Relaxed structures: amorphous SiO2/HfO2 with an oxide layer of 75% Li and 25% Ag

Each slab has the added oxide between SiO2 below and HfO2 above. Learned potentials melted, quenched and relaxed it. DFT then relaxed only its middle, for up to 12 steps.

A slab (Ag2Hf24Li6O100Si24), relaxed in r2SCAN:
156
Lattice="10.5 0 0 0 10.5 0 0 0 28" pbc="T T F"
O 1.223 1.496 5.42
O 0.797 4.043 5.412
O 8.543 4.627 5.388
O 10.306 6.548 5.41
O 5.775 4.204 5.649
O 3.434 2.932 5.704
O 0.224 9.252 5.748
Si 10.056 5 5.893
Si 1.808 2.898 6.028
Si 1.114 0.074 6.201
Si 7.151 4.893 6.212
O 6.842 6.506 6.245
O 2.092 7.518 6.241
Si 0.482 7.724 6.293
O 2.669 10.062 6.254
Si 4.738 3.371 6.607
O 4.549 8.046 6.551
Si 3.081 8.616 6.888
Si 5.918 7.465 7.182
O 5.706 2.26 7.377
O 10.038 4.964 7.524
O 0.391 0.531 7.569
O 1.788 3.089 7.666
O 7.397 4.171 7.659
O 6.677 8.809 7.663
O 8.363 1.619 7.754
O 4.088 4.281 7.803
O 0.072 7.45 7.868
Si 7.131 2.637 8.144
Si 9.507 0.617 8.376
Si 2.647 4.184 8.538
O 1.87 5.605 8.528
Si 0.286 5.98 8.549
O 5.611 6.534 8.474
O 2.691 8.867 8.454
O 8.942 9.605 8.481
Si 7.537 9.067 9.009
Li 2.453 7.526 9.598
O 7.904 7.596 9.632
Ag 3.413 10.414 9.662
O 10.077 1.201 9.76
O 7.13 2.563 9.784
O 2.743 3.471 9.939
O 10.105 6.011 9.989
Si 5.273 6.663 10.099
O 6.909 10.044 10.135
O 3.716 6.282 10.586
Si 9.089 7.129 10.63
O 5.285 8.199 10.632
O 6.221 5.641 10.875
O 9.928 8.443 10.986
Si 10.361 1.272 11.337
O 4.702 0.17 11.428
Si 7.551 2.519 11.374
Si 5.942 9.507 11.376
Si 2.243 3.365 11.461
O 1.856 7.746 11.492
O 0.881 2.514 11.628
O 0.69 10.427 11.829
O 8.825 1.578 11.855
O 7.926 3.991 11.894
O 1.947 4.905 11.906
Si 2.716 6.363 11.93
O 8.48 6.504 11.96
Si 0.614 8.79 12.022
O 3.538 2.611 12.086
Si 7.24 5.444 12.147
O 6.224 2.076 12.207
Si 4.716 1.52 12.401
O 6.613 9.245 12.767
O 3.215 6.468 13.443
O 6.61 5.759 13.543
O 0.348 8.41 13.527
O 4.417 1.127 13.901
Li 6.897 7.598 13.935
Li 7.654 9.867 14.271
O 10.496 1.698 14.58
O 0.078 5.531 14.742
O 2.098 3.655 14.989
Li 6.919 4.788 15.022
Hf 2.345 5.717 15.109
Hf 10.122 7.484 15.143
O 8.34 8.283 15.107
Hf 3.535 2.146 15.37
Hf 10.254 3.574 15.432
O 8.29 3.347 15.468
O 5.234 3.396 15.452
Si 0.544 0.879 15.846
O 2.159 0.65 15.861
O 1.577 7.45 15.926
O 7.631 0.304 16.042
Hf 6.742 2.07 16.082
O 10.496 9.892 16.267
O 4.875 1.086 16.484
O 3.651 5.548 16.501
O 6.658 5.476 16.731
O 0.224 2.039 17.015
O 0.426 4.466 17.188
Hf 8.474 9.353 17.179
Hf 5.076 4.449 17.314
O 9.744 7.491 17.261
Hf 1.787 9.097 17.359
O 3.69 9.199 17.457
O 3.202 2.75 17.606
O 6.54 2.784 17.849
O 7.09 8.186 17.926
Hf 3.989 0.552 18.202
Hf 1.426 3.058 18.379
Hf 7.279 6.358 18.42
Hf 0.375 6.242 18.467
O 1.701 7.719 18.698
O 1.987 0.215 18.752
O 8.818 10.432 18.774
Li 7.115 0.825 18.862
Ag 8.677 2.793 18.861
O 1.89 4.895 19.017
O 5.551 5.424 18.992
O 9.021 5.383 18.954
O 5.571 10.483 19.046
Li 3.648 7.772 19.096
O 0.261 1.329 20.597
O 3.767 1.325 20.591
O 7.272 1.326 20.592
O 0.271 6.581 20.605
O 3.777 6.58 20.597
O 7.271 6.579 20.601
O 0.268 4.055 20.795
O 3.771 4.052 20.782
O 7.27 4.051 20.791
O 0.266 9.301 20.797
O 3.767 9.3 20.791
O 7.271 9.298 20.793
Hf 2.022 5.171 21.081
Hf 5.521 5.169 21.079
Hf 9.018 5.17 21.087
Hf 2.017 10.418 21.08
Hf 5.519 10.414 21.074
Hf 9.017 10.418 21.081
Hf 0.267 2.582 22.181
Hf 3.769 2.583 22.173
Hf 7.268 2.578 22.178
Hf 0.268 7.834 22.191
Hf 3.77 7.831 22.184
Hf 7.269 7.831 22.187
O 2.017 1.29 22.548
O 5.52 1.286 22.543
O 9.015 1.287 22.554
O 2.022 3.731 22.603
O 5.516 3.728 22.604
O 9.016 3.729 22.611
O 2.027 6.539 22.556
O 5.52 6.536 22.557
O 9.018 6.538 22.563
O 2.018 8.982 22.611
O 5.518 8.98 22.607
O 9.016 8.982 22.615

A slab (Ag2Hf24Li6O100Si24), relaxed in r2SCAN:
156
Lattice="10.5 0 0 0 10.5 0 0 0 28" pbc="T T F"
O 4.267 8.167 5.348
O 5.078 5.465 5.402
O 4.216 2.88 5.477
O 3.462 0.288 5.591
O 9.48 2.924 5.788
O 6.843 3.628 5.841
O 1.594 2.156 5.87
Si 5.203 6.975 6.027
O 1.657 8.867 5.987
Si 3.172 1.799 6.148
Si 5.261 3.991 6.102
O 6.788 7.422 6.13
Si 3.259 9.254 6.098
O 10.28 0.239 6.224
O 8.656 5.58 6.311
Si 0.085 1.847 6.42
Si 8.335 3.964 6.415
O 9.494 8.159 6.359
Si 0.212 9.227 6.711
Si 8.275 7.118 6.792
O 4.516 6.729 7.467
O 4.916 3.97 7.714
O 3.715 9.208 7.669
O 3.427 1.845 7.758
O 0.013 2.103 8.021
O 8.313 3.641 7.996
O 0.502 9.185 8.329
O 8.092 7.309 8.412
Si 3.869 7.798 8.467
Si 4.4 2.756 8.687
Si 9.313 2.744 8.889
O 2.362 7.375 8.895
O 5.733 1.923 9.082
O 8.354 1.425 9.191
Li 2.166 0.579 9.641
O 4.951 8.069 9.649
Si 1.172 8.387 9.567
Si 6.929 1.204 9.903
O 3.574 3.418 9.899
Si 8.763 7.113 9.922
O 10.287 7.671 10.097
O 6.612 10.137 10.055
O 9.775 3.226 10.305
O 9.13 5.633 10.587
Si 6.096 8.688 10.648
O 1.747 9.467 10.568
O 7.446 7.678 10.699
O 1.81 1.842 11.002
O 1.316 4.544 11.033
Si 2.436 3.291 11.086
Si 10.181 4.514 11.158
O 7.047 2.039 11.312
Li 0.956 0.298 11.649
O 5.578 8.813 12.128
O 3.293 3.559 12.493
O 8.874 8.876 12.592
O 9.836 4.215 12.716
Si 6.828 1.989 12.888
Ag 7.229 7.364 13.127
O 5.23 1.801 13.174
O 10.236 0.531 13.28
O 7.559 0.674 13.491
Ag 10.073 7.241 13.493
Li 4.607 9.184 13.542
Si 8.862 10.136 13.535
Si 3.837 2.548 13.639
O 7.469 3.326 13.672
O 2.56 1.589 13.996
Si 9.008 3.923 14.078
O 5.781 6.383 14.573
O 1.521 6.985 14.609
Hf 0.843 1.091 14.813
Li 5.889 4.54 14.814
O 8.969 5.345 14.877
O 3.281 9.171 14.89
O 9.764 2.73 14.956
O 4.336 3.293 14.994
Li 2.12 5.242 15.105
O 8.676 9.705 15.101
Si 1.902 8.39 15.249
Li 6.859 0.125 15.316
O 0.786 9.6 15.303
O 5.742 9.087 15.476
Si 5.961 7.505 15.653
O 7.324 7.288 16.589
O 2.655 0.944 16.683
O 5.173 0.92 16.704
O 0.023 1.026 16.733
O 2.379 4.026 16.67
O 7.752 4.178 16.839
O 2.284 8.152 16.849
Hf 4.008 9.714 16.812
O 7.942 0.932 16.92
Hf 9.142 5.959 16.913
O 4.768 7.344 16.92
Hf 9.398 9.757 16.94
Hf 3.969 2.701 16.969
O 10.314 4.356 16.974
O 9.989 7.815 17.012
Hf 9.254 2.651 17.185
O 4.903 4.687 17.203
Si 4.399 6.06 17.891
Hf 6.552 0.864 18.323
Hf 1.353 4.291 18.338
O 5.56 9.511 18.332
Hf 1.519 0.888 18.388
Hf 1.153 7.904 18.438
O 5.517 2.619 18.461
Hf 6.653 4.31 18.457
Hf 6.743 7.901 18.475
O 0.294 9.737 18.539
O 0.377 6.087 18.587
O 0.259 2.561 18.651
O 2.993 6.088 18.681
O 8.116 9.455 18.678
O 2.864 2.601 18.809
O 8.124 6.082 18.762
O 2.925 9.746 18.768
O 8.041 2.642 18.877
O 5.59 6.193 18.996
O 1.768 0.865 20.479
O 7.017 0.862 20.48
O 1.768 4.363 20.481
O 7.015 4.364 20.481
O 1.767 7.864 20.479
O 7.018 7.86 20.479
O 4.295 0.864 20.68
O 9.547 0.861 20.679
O 4.295 4.367 20.68
O 9.545 4.359 20.68
O 4.296 7.865 20.678
O 9.546 7.862 20.677
Hf 3.185 2.615 20.964
Hf 8.434 2.61 20.965
Hf 3.184 6.116 20.965
Hf 8.435 6.111 20.964
Hf 3.185 9.613 20.964
Hf 8.436 9.612 20.964
Hf 0.523 0.86 22.067
Hf 5.77 0.863 22.067
Hf 0.521 4.359 22.067
Hf 5.77 4.364 22.068
Hf 0.52 7.86 22.066
Hf 5.773 7.862 22.066
O 1.819 2.611 22.437
O 7.065 2.612 22.436
O 1.819 6.114 22.438
O 7.069 6.115 22.439
O 1.819 9.612 22.437
O 7.068 9.615 22.436
O 4.625 2.616 22.492
O 9.877 2.609 22.492
O 4.628 6.117 22.491
O 9.878 6.11 22.489
O 4.627 9.613 22.491
O 9.877 9.61 22.491

A slab (Ag2Hf24Li6O100Si24), relaxed in r2SCAN:
156
Lattice="10.5 0 0 0 10.5 0 0 0 28" pbc="T T F"
O 6.141 0.869 5.354
O 5.346 5.989 5.532
O 4.824 8.987 5.475
O 8.602 1.873 5.641
O 6.362 3.542 5.581
O 3.577 0.885 5.975
Si 7.016 2.098 5.981
Si 4.957 0.007 6.082
O 0.947 1.643 6.115
O 10.083 3.88 6.104
Si 5.143 7.518 6.142
O 1.465 5.712 6.209
O 9.335 6.486 6.165
Si 9.977 2.309 6.45
Si 5.979 4.816 6.511
O 6.708 7.78 6.622
Si 10.425 5.354 6.66
Si 2.174 0.802 6.795
O 1.809 9.721 6.767
Si 7.979 6.825 7.04
O 3.753 7.246 7.005
O 7.331 5.355 7.23
Si 2.366 6.455 7.359
O 6.782 2.084 7.594
O 5.356 10.391 7.68
O 5.014 4.557 7.791
O 1.222 7.476 7.905
O 9.706 1.882 7.996
Si 1.21 9.049 8.114
O 10.347 5.186 8.276
O 2.41 1.189 8.391
O 8.545 7.534 8.36
O 10.334 9.829 8.39
Si 6.513 0.741 8.451
O 2.702 5.34 8.486
O 7.905 10.429 8.469
Si 9.359 0.531 8.831
Si 4.13 4.897 9.107
O 2.083 9.408 9.508
Si 2.393 0.503 9.844
O 4.103 3.403 9.812
O 6.086 1.32 9.889
Si 10.259 5.072 9.874
O 4.666 6.059 10.033
Si 8.325 7.141 10.012
O 10.441 3.506 10.218
O 8.733 5.582 10.191
O 9.241 1.121 10.352
Si 4.781 2.12 10.539
O 3.745 0.872 10.634
O 0.797 6.02 10.615
O 6.803 7.315 10.557
O 1.228 1.181 10.677
Si 10.444 2.106 10.978
Li 0.884 7.785 11.003
O 9.298 8.003 11.043
Si 5.58 6.521 11.304
Li 7.436 1.53 11.431
Ag 2.191 5.122 11.821
O 5.508 2.619 11.874
O 6.07 5.196 12.096
O 4.626 7.435 12.228
O 10.315 2.328 12.526
Si 9.306 8.305 12.734
Si 5.239 3.977 12.842
O 10.1 9.719 12.771
O 3.678 4.238 12.874
O 7.833 1.056 13.13
O 7.874 8.224 13.386
O 10.43 7.314 13.483
Li 6.716 9.735 13.682
Hf 9.993 0.862 13.812
Si 4.197 7.636 13.825
O 2.526 7.687 13.924
O 5.871 3.497 14.214
O 4.763 9.09 14.242
Li 7.1 7.024 14.645
Si 1.088 7.241 14.631
Hf 7.157 2.053 14.678
O 8.721 3.61 14.681
O 4.989 6.516 14.684
O 1.194 0.847 14.826
Ag 2.635 3.804 14.77
O 1.408 5.786 15.274
O 8.822 0.762 15.449
O 6.008 0.652 15.468
O 7.244 5.516 16.021
Si 8.343 4.329 16.056
O 0.731 7.961 16.14
Hf 4.973 9.65 16.212
O 6.508 8.124 16.422
Hf 1.906 1.166 16.632
O 3.272 2.633 16.595
O 7.559 2.864 16.666
O 3.701 5.201 16.821
Hf 5.422 6.285 16.764
O 3.812 7.743 16.808
O 0.207 2.425 16.868
Hf 2.216 6.533 17.044
O 3.316 10.377 17.072
Hf 9.282 1.025 17.315
O 9.355 4.678 17.294
O 0.5 10.465 17.67
O 8.635 9.839 18.108
Hf 3.556 3.681 18.215
O 5.598 4.633 18.152
Hf 10.457 8.587 18.234
O 5.618 9.892 18.196
O 1.774 4.892 18.302
Hf 7.051 8.556 18.338
Hf 0.211 3.675 18.392
Hf 6.801 3.2 18.469
Li 3.959 8.485 18.593
Li 4.211 0.517 18.656
O 1.638 7.572 18.731
O 5.199 2.157 18.815
O 1.921 2.308 18.816
O 5.553 7.197 18.779
O 8.897 7.43 18.796
O 8.839 2.334 18.858
O 0.096 3.422 20.472
O 3.59 3.424 20.47
O 7.098 3.421 20.469
O 0.095 8.671 20.467
O 3.59 8.674 20.467
O 7.098 8.672 20.464
O 0.099 0.895 20.662
O 3.598 0.899 20.661
O 7.099 0.897 20.663
O 0.101 6.144 20.663
O 3.598 6.148 20.662
O 7.1 6.146 20.657
Hf 5.35 7.263 20.948
Hf 8.851 7.263 20.95
Hf 1.848 2.016 20.955
Hf 5.349 2.014 20.953
Hf 8.85 2.013 20.954
Hf 1.848 7.265 20.953
Hf 7.1 4.68 22.05
Hf 7.099 9.926 22.05
Hf 0.099 4.678 22.056
Hf 3.598 4.681 22.053
Hf 0.098 9.927 22.052
Hf 3.597 9.93 22.051
O 1.847 3.388 22.426
O 5.347 3.389 22.421
O 8.849 3.386 22.425
O 1.846 8.638 22.423
O 5.348 8.637 22.416
O 8.848 8.635 22.419
O 1.849 0.58 22.481
O 5.348 0.578 22.48
O 8.849 0.576 22.481
O 1.851 5.831 22.483
O 5.351 5.829 22.477
O 8.848 5.829 22.479

A slab (Ag2Hf24Li6O100Si24), relaxed in r2SCAN:
156
Lattice="10.5 0 0 0 10.5 0 0 0 28" pbc="T T F"
O 1.266 4.502 5.432
O 0.423 7.21 5.541
O 9.204 5.132 5.609
O 2.024 1.841 5.758
O 6.231 4.824 5.797
O 1.295 9.807 5.826
O 7.524 7.031 5.866
O 6.347 9.361 5.947
Si 0.225 5.643 5.997
O 9.134 9.117 5.981
O 3.734 3.728 6.141
Si 7.704 5.474 6.204
Si 2.143 3.384 6.261
Si 0.193 8.676 6.266
O 3.873 10.435 6.35
Si 7.675 8.526 6.428
Si 2.305 0.413 6.492
Si 4.957 4.532 6.826
Si 5.14 9.681 7.023
O 4.251 5.845 7.464
O 0.579 5.734 7.591
O 1.551 3.405 7.803
O 7.866 5.01 7.752
O 4.654 8.32 7.762
O 0.396 8.59 7.857
O 5.615 3.677 8.043
O 2.048 0.667 8.075
O 7.579 8.41 8.053
O 5.914 10.472 8.224
O 7.849 2.363 8.492
Si 7.139 3.821 8.572
Si 4.088 7.032 8.552
Si 1.022 4.642 8.715
O 10.261 1.135 8.888
O 2.556 7.418 8.902
Si 7.001 9.549 9.047
Si 1.189 8.236 9.206
Si 1.201 0.621 9.387
Si 8.81 1.488 9.502
O 8.103 0.051 9.647
O 10.189 4.617 9.64
O 2.225 4.768 9.836
O 4.802 6.837 9.951
O 1.28 9.619 10.031
O 7.025 4.441 10.093
O 0.247 7.195 10.134
O 6.351 8.871 10.349
O 2.02 1.581 10.37
Si 10.202 5.795 10.786
O 9.18 2.252 10.879
Si 5.483 7.747 11.108
Si 2.285 4.738 11.484
Si 7.221 5.233 11.509
O 8.793 5.735 11.563
O 6.434 6.652 11.803
O 0.781 5.262 11.917
Si 2.219 1.63 11.96
O 3.489 5.592 12.047
O 4.477 8.584 12.131
O 2.587 3.227 12.19
Si 9.628 1.821 12.403
O 3.472 0.662 12.453
O 8.702 0.496 12.564
O 0.733 1.322 12.553
Li 4.634 4.169 12.57
O 6.643 4.258 12.663
Si 4.497 9.977 13.067
O 6.128 10.264 13.101
O 9.367 2.973 13.449
Li 10.131 4.67 13.542
Si 7.695 10.35 13.636
Ag 3.189 6.565 13.893
O 8.383 8.898 13.978
O 4.448 3.983 14.467
O 4.028 9.74 14.6
Hf 6.507 4.261 14.745
O 1.092 4.659 14.713
O 0.129 7.411 14.784
O 7.689 5.78 14.941
O 7.678 0.74 14.952
Li 8.849 2.281 15.05
Si 9.542 8.574 15.105
Li 5.715 8.694 15.225
Hf 2.66 3.685 15.289
Li 2.218 8.9 15.367
O 10.311 9.866 15.738
O 2.429 1.81 15.935
O 2.767 7.16 15.881
O 7.384 3.077 16.027
Hf 0.857 6.146 16.242
O 8.677 8.014 16.375
O 5.894 10.021 16.525
O 5.794 5.001 16.597
O 5.908 7.417 16.595
Hf 4.031 0.384 16.671
O 9.333 1.653 16.792
Hf 7.275 1.078 16.941
O 2.529 4.856 16.853
Hf 7.659 6.238 16.916
O 2.323 9.952 16.914
Hf 0.734 0.812 16.995
O 9.737 5.03 16.994
O 5.163 2.072 17.15
Hf 4.182 6.282 17.144
O 0.477 7.412 17.818
O 0.694 2.555 18.149
Hf 9.343 3.315 18.075
Hf 5.991 3.663 18.174
Hf 9.457 8.681 18.229
Hf 5.939 8.768 18.219
Ag 2.982 2.716 18.384
O 4.184 7.692 18.442
Li 2.395 8.661 18.411
O 7.743 10.151 18.415
O 7.558 2.341 18.545
O 7.649 4.879 18.523
O 7.695 7.565 18.561
O 0.312 10.228 18.601
O 4.422 10.338 18.579
O 4.393 4.89 18.671
O 2.443 3.783 20.275
O 5.946 3.775 20.278
O 9.443 3.779 20.275
O 2.438 9.029 20.275
O 5.944 9.026 20.28
O 9.434 9.029 20.278
O 2.443 1.054 20.476
O 5.943 1.05 20.483
O 9.441 1.054 20.479
O 2.441 6.306 20.461
O 5.94 6.3 20.468
O 9.438 6.303 20.465
Hf 0.689 5.189 20.753
Hf 4.189 5.186 20.759
Hf 7.69 5.184 20.759
Hf 0.69 10.439 20.764
Hf 4.191 10.439 20.771
Hf 7.692 10.437 20.772
Hf 2.443 2.525 21.861
Hf 5.945 2.522 21.865
Hf 9.445 2.525 21.863
Hf 2.439 7.77 21.854
Hf 5.941 7.767 21.859
Hf 9.439 7.768 21.857
O 0.692 3.814 22.226
O 4.19 3.813 22.23
O 7.695 3.812 22.233
O 0.686 9.059 22.229
O 4.186 9.057 22.233
O 7.689 9.056 22.238
O 0.694 1.373 22.292
O 4.192 1.373 22.297
O 7.694 1.371 22.3
O 0.691 6.618 22.281
O 4.187 6.618 22.285
O 7.69 6.616 22.285

A slab (Ag2Hf24Li6O100Si24), relaxed in r2SCAN:
156
Lattice="10.5 0 0 0 10.5 0 0 0 28" pbc="T T F"
O 4.432 2.27 5.295
O 1.666 3.479 5.412
O 6.175 0.134 5.581
O 9.395 3.806 5.64
O 7.003 2.709 5.713
Si 5.783 1.675 6.022
Si 3.135 2.977 6.028
O 8.606 9.774 5.964
O 6.801 7.912 6.237
O 7.207 5.324 6.255
O 0.163 8.031 6.287
Si 0.353 3.848 6.364
Si 7.929 3.869 6.366
Si 7.053 9.508 6.407
O 0.58 0.2 6.521
O 3.737 4.37 6.593
O 2.503 6.864 6.74
Si 10.016 9.482 6.704
O 2.725 1.775 7.034
O 0.433 5.36 6.98
Si 6.63 6.561 7.142
Si 0.928 6.899 7.193
Si 3.577 5.791 7.339
O 5.041 6.431 7.431
Si 1.262 1.297 7.524
O 0.365 2.667 7.51
O 5.627 1.62 7.657
O 8.175 3.65 7.953
O 6.676 9.743 7.98
O 9.646 9.429 8.272
O 7.392 6.573 8.587
Si 6.426 0.661 8.715
O 0.65 7.372 8.749
O 2.892 5.455 8.771
O 1.536 0.612 8.952
O 7.923 1.244 8.977
Si 8.341 2.748 9.254
Si 10.218 8.503 9.466
Li 6.219 4.919 9.81
O 9.773 2.873 10.01
O 5.609 0.681 10.11
Si 8.155 6.535 10.063
O 9.227 5.329 10.247
Si 3.572 5.769 10.226
O 8.939 7.905 10.248
Ag 4.005 2.517 10.28
O 7.186 3.367 10.252
O 4.188 7.281 10.298
O 4.635 4.619 10.385
O 3.118 9.658 10.364
Si 1.695 10.435 10.424
O 0.529 9.322 10.562
Si 9.711 4.051 11.133
O 7.02 6.218 11.157
Si 3.997 8.603 11.21
O 2.401 5.778 11.324
O 5.525 9.209 11.538
O 1.593 0.967 11.622
Si 5.719 0.361 11.87
Si 7.154 3.064 11.885
O 6.859 1.527 12.072
O 0.391 4.475 12.104
O 2.687 3.285 12.345
O 8.701 3.436 12.281
O 4.301 0.936 12.433
Si 1.988 4.718 12.442
O 6.218 4.147 12.585
Si 6.776 5.702 12.747
O 3.486 8.434 12.74
Hf 2.639 1.504 13.24
O 5.587 6.61 13.295
O 6.169 10.272 13.594
Li 9.596 4.813 13.701
O 8.037 5.717 13.688
Hf 5.176 8.417 13.831
O 8.684 0.599 13.892
O 2.086 5.282 13.922
O 1.585 0.119 14.356
Si 7.53 10.188 14.547
O 7.508 8.576 14.788
O 10.377 3.506 14.975
O 2.9 2.626 15.107
Hf 9.032 2.053 15.273
O 7.269 3.023 15.337
Li 7.406 4.99 15.397
Hf 1.59 4.303 15.574
O 5.031 8.303 15.741
Si 1.04 10.386 15.827
O 7.449 0.37 16.053
O 10.077 0.482 16.169
O 1.23 6.096 16.344
O 5.896 5.875 16.52
O 8.632 6.341 16.491
Hf 6.947 7.566 16.537
Ag 3.259 7.176 16.569
O 1.083 8.978 16.707
O 2.034 0.729 16.825
O 4.989 0.859 16.809
Hf 6.602 2.103 16.991
Hf 3.396 2.224 17.087
Hf 10.266 7.224 17.12
O 8.646 2.23 17.336
O 2.228 3.755 17.426
O 8.986 8.789 17.643
O 5.141 3.357 17.684
Hf 8.875 0.255 18.037
O 6.455 8.659 18.117
Hf 5.281 5.295 18.356
O 3.5 8.918 18.355
Hf 5.131 10.03 18.405
Hf 1.921 10.048 18.503
Li 1.833 5.205 18.649
Li 8.724 5.298 18.695
O 6.932 0.864 18.763
O 3.586 6.081 18.829
O 10.414 6.387 18.84
O 0.097 0.596 18.894
O 3.386 0.992 18.884
O 7.009 6.176 18.916
Li 8.018 8.1 19.11
O 1.733 4.889 20.531
O 5.232 4.892 20.529
O 8.742 4.89 20.531
O 1.734 10.139 20.53
O 5.236 10.143 20.53
O 8.742 10.139 20.531
O 1.734 2.167 20.726
O 5.23 2.17 20.723
O 8.731 2.167 20.728
O 1.73 7.417 20.73
O 5.23 7.419 20.727
O 8.728 7.416 20.729
Hf 3.482 1.056 21.014
Hf 6.98 1.057 21.015
Hf 10.482 1.054 21.014
Hf 3.479 6.306 21.015
Hf 6.979 6.306 21.017
Hf 10.48 6.304 21.017
Hf 1.733 3.641 22.115
Hf 5.231 3.641 22.114
Hf 8.734 3.641 22.115
Hf 1.731 8.892 22.116
Hf 5.231 8.892 22.115
Hf 8.731 8.89 22.116
O 3.483 2.495 22.54
O 6.979 2.496 22.539
O 10.483 2.495 22.538
O 3.481 4.937 22.488
O 6.982 4.935 22.486
O 10.484 4.935 22.49
O 3.482 7.746 22.541
O 6.977 7.745 22.543
O 10.479 7.744 22.54
O 3.481 10.186 22.486
O 6.983 10.186 22.485
O 10.483 10.184 22.488

A slab (Ag2Hf24Li6O100Si24), relaxed in r2SCAN:
156
Lattice="10.5 0 0 0 10.5 0 0 0 28" pbc="T T F"
O 7.487 4.775 5.327
O 4.785 4.361 5.437
O 6.222 2.207 5.599
O 2.153 3.563 5.796
O 9.976 4.324 5.761
O 9.567 6.902 5.793
Si 6.265 3.812 5.886
O 1.538 8.068 6.012
O 0.274 1.742 6.086
Si 8.825 5.439 6.09
O 9.984 9.557 6.181
O 6.051 10.086 6.159
O 8.296 1.01 6.253
Si 0.625 3.317 6.331
Si 3.409 4.463 6.319
O 2.889 5.972 6.341
O 4.306 8.141 6.416
Si 10.488 8.053 6.53
Si 6.728 1.001 6.583
Si 9.77 0.587 6.674
Si 2.859 7.511 6.781
Si 5.507 8.925 7.163
O 6.395 3.799 7.506
O 8.242 5.737 7.577
O 6.797 7.999 7.601
O 0.604 3.731 7.885
O 3.838 4.085 7.853
O 6.477 1.127 8.211
O 0.049 7.833 8.182
O 9.853 0.628 8.281
Si 7.15 6.618 8.394
O 2.609 7.785 8.365
Si 5.287 4.387 8.515
O 4.895 9.647 8.481
O 5.663 5.964 8.582
Si 1.251 8.204 9.203
Si 5.983 0.006 9.345
Si 0.778 3.606 9.488
Si 0.219 0.688 9.639
O 1.171 1.999 9.72
O 1.044 9.756 9.74
O 1.985 4.639 9.932
O 7.766 6.916 9.867
O 5.426 3.749 9.994
O 7.1 9.478 9.956
Li 8.522 2.88 10.138
O 9.897 4.029 10.135
O 1.122 7.18 10.455
O 5.356 0.758 10.601
O 9.477 0.979 10.682
Li 9.136 5.609 10.745
Si 2.048 5.905 10.944
Si 7.301 8.153 10.92
O 3.528 6.506 11.148
O 5.838 7.718 11.517
Si 5.841 3.821 11.567
O 7.487 3.796 11.603
O 8.45 8.262 11.996
Si 5.765 0.938 12.184
Si 8.985 1.046 12.236
Si 4.771 6.679 12.186
O 7.4 0.814 12.302
O 5.433 5.195 12.261
O 1.437 5.378 12.324
O 5.345 2.524 12.394
Li 10.245 8.568 12.64
O 9.335 5.189 12.723
O 9.286 2.508 12.867
O 1.603 1.725 13.032
Si 8.404 3.869 13.018
O 9.904 10.495 13.021
O 5.082 10.429 13.168
Li 3.288 0.252 13.358
Si 0.273 5.656 13.418
O 1.767 9.627 13.513
Si 0.872 0.423 13.7
O 4.395 7.125 13.691
O 0.183 7.164 13.87
Ag 8.032 7.453 14.065
Li 5.343 8.845 14.198
O 7.601 3.95 14.383
O 3.579 4.393 14.399
Hf 2.312 2.944 14.529
O 0.606 4.56 14.57
Li 1.569 8.217 14.664
O 3.349 1.328 15.109
O 0.472 0.87 15.204
O 6.557 6.291 15.222
Ag 7.359 1.759 15.269
Hf 4.63 5.787 15.364
O 5.318 9.094 16.144
O 9.221 8.767 16.298
O 1.788 3.358 16.398
O 9.145 3.608 16.449
Hf 4.074 0.122 16.516
O 5.522 4.277 16.518
Hf 7.489 4.954 16.463
O 2.056 9.413 16.51
Hf 0.334 4.873 16.612
O 5.7 1.34 16.716
O 9.221 6.082 16.834
Hf 10.42 10.276 16.783
O 1.403 6.457 16.995
O 4.029 6.837 16.981
O 8.701 0.839 17.051
O 7.018 6.527 17.837
Hf 5.581 7.999 17.836
Hf 5.345 2.825 17.945
Hf 8.794 7.768 17.923
Hf 2.179 7.993 17.895
Hf 9.162 2.428 18.032
O 0.461 1.255 18.136
O 3.627 1.281 18.09
Hf 2.079 2.48 18.141
O 7.302 3.549 18.351
O 0.253 8.829 18.434
O 3.672 3.826 18.531
O 0.316 3.882 18.476
O 7.273 9.022 18.476
O 3.888 9.07 18.474
O 2.026 2.617 20.127
O 5.529 2.614 20.126
O 9.024 2.616 20.124
O 2.031 7.867 20.131
O 5.524 7.865 20.125
O 9.025 7.865 20.128
O 2.027 5.145 20.322
O 5.527 5.142 20.32
O 9.027 5.144 20.322
O 2.026 10.395 20.323
O 5.524 10.393 20.324
O 9.026 10.392 20.322
Hf 0.276 4.032 20.609
Hf 3.776 4.03 20.608
Hf 7.276 4.03 20.608
Hf 0.276 9.282 20.612
Hf 3.775 9.28 20.613
Hf 7.274 9.28 20.61
Hf 2.026 1.368 21.712
Hf 5.526 1.368 21.712
Hf 9.025 1.368 21.709
Hf 2.028 6.616 21.714
Hf 5.527 6.617 21.71
Hf 9.027 6.617 21.713
O 0.275 0.223 22.137
O 3.774 0.221 22.139
O 7.276 0.222 22.134
O 0.273 2.664 22.083
O 3.777 2.663 22.084
O 7.276 2.664 22.086
O 0.277 5.471 22.136
O 3.778 5.469 22.135
O 7.277 5.471 22.134
O 0.275 7.913 22.087
O 3.779 7.912 22.09
O 7.273 7.914 22.084
